Relaxed structures: R3m BaTiO3(11-20) on Fd-3m Si(100)

2 cells of BaTiO3(11-20) on 3 of Si(100), with [1-10-1] along [011]; the film is strained by +1.7% and −4.0% in the plane and +2.1% along its normal. The learned potential PET-MAD placed the film on the substrate, for up to three pairs of terminations. DFT then relaxed up to 6 Å on each side of the interface, with the rest of the substrate held and the rest of the film rigid, and the same atoms of each slab alone.

The interface (14 Ba, 6 H, 42 O, 51 Si and 14 Ti atoms), relaxed in r2SCAN+rVV10:
127
Lattice="3.8403 0 0 0 11.5209 0 0 0 57.6" pbc="T T F"
H 1.923 1.66 6.669
H 1.923 5.5 6.669
H 1.923 9.34 6.669
H 1.915 3.691 7.819
H 1.915 7.531 7.819
H 1.915 11.371 7.819
Si 1.92 2.223 8.043
Si 1.92 6.063 8.043
Si 1.92 9.904 8.043
Si 3.839 1.896 9.334
Si 3.839 5.736 9.334
Si 3.839 9.576 9.334
Si 0 3.818 10.69
Si 0 7.658 10.69
Si 0 11.498 10.69
Si 1.92 0.002 12.046
Si 1.92 3.842 12.046
Si 1.92 7.683 12.046
Si 1.92 1.92 13.401
Si 1.92 5.76 13.401
Si 1.92 9.601 13.401
Si 0 1.92 14.759
Si 0 5.76 14.759
Si 0 9.601 14.759
Si 0 0 16.117
Si 0 3.84 16.117
Si 0 7.681 16.117
Si 1.92 0 17.474
Si 1.92 3.84 17.474
Si 1.92 7.681 17.474
Si 1.92 1.92 18.832
Si 1.92 5.76 18.832
Si 1.92 9.601 18.832
Si 0 1.92 20.19
Si 0 5.76 20.19
Si 0 9.601 20.19
Si 0 0 21.548
Si 0 3.84 21.548
Si 0 7.681 21.548
Si 1.92 0 22.905
Si 1.92 3.84 22.905
Si 1.92 7.681 22.905
Si 1.92 1.92 24.263
Si 1.92 5.76 24.263
Si 1.92 9.601 24.263
Si 0 1.922 25.568
Si 0 9.579 25.647
Si 0 5.793 25.67
Si 0.001 0.032 26.928
Si 0 3.803 26.948
Si 0.001 7.701 27.125
Si 1.92 0.159 28.274
Si 1.92 3.668 28.32
Si 1.921 7.72 28.589
Si 1.92 5.594 29.567
Si 1.917 9.836 29.627
Si 1.92 1.876 29.845
O 1.92 5.172 31.162
O 1.92 10.247 31.224
Ba 0 3.348 32.318
O 0 0.483 32.453
Ti 1.92 0.367 32.595
O 0 6.403 32.586
Ba 3.84 9.096 32.558
Ti 1.92 6.161 32.802
O 1.92 1.911 33.808
O 1.92 4.79 33.934
O 1.92 10.583 33.924
O 1.92 7.693 33.968
O 0 3.355 35.281
Ba 3.84 0.42 35.391
Ti 1.92 3.201 35.384
O 0 9.146 35.361
Ba 3.84 6.175 35.49
Ti 1.92 9.022 35.461
O 1.922 1.893 36.718
O 1.922 7.669 36.773
O 1.92 4.741 36.854
O 1.921 10.509 36.858
Ti 1.912 0.254 38.272
O 0.006 0.493 38.272
Ba 3.839 3.236 38.272
Ti 1.912 6.015 38.272
O 0.006 6.254 38.272
Ba 3.839 8.997 38.272
O 1.92 4.811 39.673
O 1.92 10.571 39.673
O 1.921 1.929 39.762
O 1.921 7.689 39.762
Ba 3.839 0.356 41.159
Ti 1.912 3.135 41.159
O 0.006 3.374 41.16
Ba 3.839 6.117 41.159
Ti 1.912 8.895 41.159
O 0.006 9.134 41.16
O 1.92 1.931 42.56
O 1.921 4.809 42.649
O 1.92 7.691 42.56
O 1.921 10.569 42.649
Ti 1.912 0.254 44.046
O 0.006 0.493 44.047
Ba 3.839 3.236 44.047
Ti 1.912 6.015 44.046
O 0.006 6.254 44.047
Ba 3.839 8.997 44.047
O 1.92 4.811 45.447
O 1.92 10.571 45.447
O 1.921 1.929 45.536
O 1.921 7.689 45.536
Ba 3.839 0.38 46.897
O 0 3.376 46.939
Ba 3.839 6.14 46.897
O 0 9.136 46.939
Ti 1.917 3.146 46.951
Ti 1.917 8.907 46.951
O 1.921 4.779 48.337
O 1.921 10.539 48.337
O 1.919 1.962 48.368
O 1.919 7.723 48.368
Ti 1.921 0.128 49.769
Ti 1.921 5.889 49.769
O 0 0.595 49.883
Ba 3.84 3.236 49.891
O 0 6.355 49.883
Ba 3.84 8.996 49.891
O 1.919 4.662 50.992
O 1.919 10.422 50.992

The strained slab of R3m BaTiO3(11-20) alone (14 Ba, 42 O and 14 Ti atoms), relaxed in r2SCAN+rVV10:
70
Lattice="3.8403 0 0 0 11.5209 0 0 0 33.6" pbc="T T F"
O 1.922 4.627 6.982
O 1.922 10.388 6.982
O 0.002 0.565 8.095
Ba 0.002 3.214 8.084
O 0.002 6.326 8.094
Ba 0.002 8.975 8.084
Ti 1.922 0.103 8.196
Ti 1.922 5.864 8.195
O 1.922 1.938 9.589
O 1.922 4.755 9.633
O 1.922 7.698 9.589
O 1.922 10.516 9.634
Ti 1.922 3.124 11.012
O 0.002 3.35 11.019
Ti 1.922 8.884 11.012
O 0.002 9.11 11.019
Ba 0.001 0.358 11.054
Ba 0.001 6.119 11.054
O 1.923 1.887 12.406
O 1.923 7.648 12.406
O 1.923 4.774 12.533
O 1.923 10.534 12.533
Ti 1.913 0.244 13.911
O 0.007 0.483 13.912
Ba 0 3.226 13.912
Ti 1.913 6.004 13.911
O 0.007 6.243 13.912
Ba 0 8.986 13.912
O 1.921 4.8 15.313
O 1.921 10.56 15.313
O 1.922 1.918 15.402
O 1.922 7.678 15.402
Ba 0 0.345 16.799
Ti 1.913 3.124 16.799
O 0.007 3.363 16.799
Ba 0 6.106 16.799
Ti 1.913 8.884 16.799
O 0.007 9.123 16.799
O 1.921 1.92 18.2
O 1.921 7.68 18.2
O 1.922 4.798 18.289
O 1.922 10.559 18.289
Ti 1.913 0.244 19.686
O 0.007 0.483 19.687
Ba 0 3.226 19.686
Ti 1.913 6.004 19.686
O 0.007 6.243 19.687
Ba 0 8.986 19.686
O 1.921 4.8 21.087
O 1.921 10.56 21.087
O 1.922 1.918 21.176
O 1.922 7.678 21.176
Ba 0 0.369 22.537
Ba 0 6.13 22.537
Ti 1.918 3.136 22.59
O 0.001 3.365 22.579
Ti 1.918 8.896 22.59
O 0.001 9.126 22.579
O 1.92 1.951 24.008
O 1.922 4.768 23.977
O 1.92 7.712 24.008
O 1.922 10.528 23.977
Ti 1.922 0.118 25.409
Ti 1.922 5.878 25.409
O 0.001 0.584 25.523
Ba 0 3.225 25.531
O 0.001 6.345 25.523
Ba 0 8.985 25.531
O 1.92 4.651 26.632
O 1.92 10.411 26.632
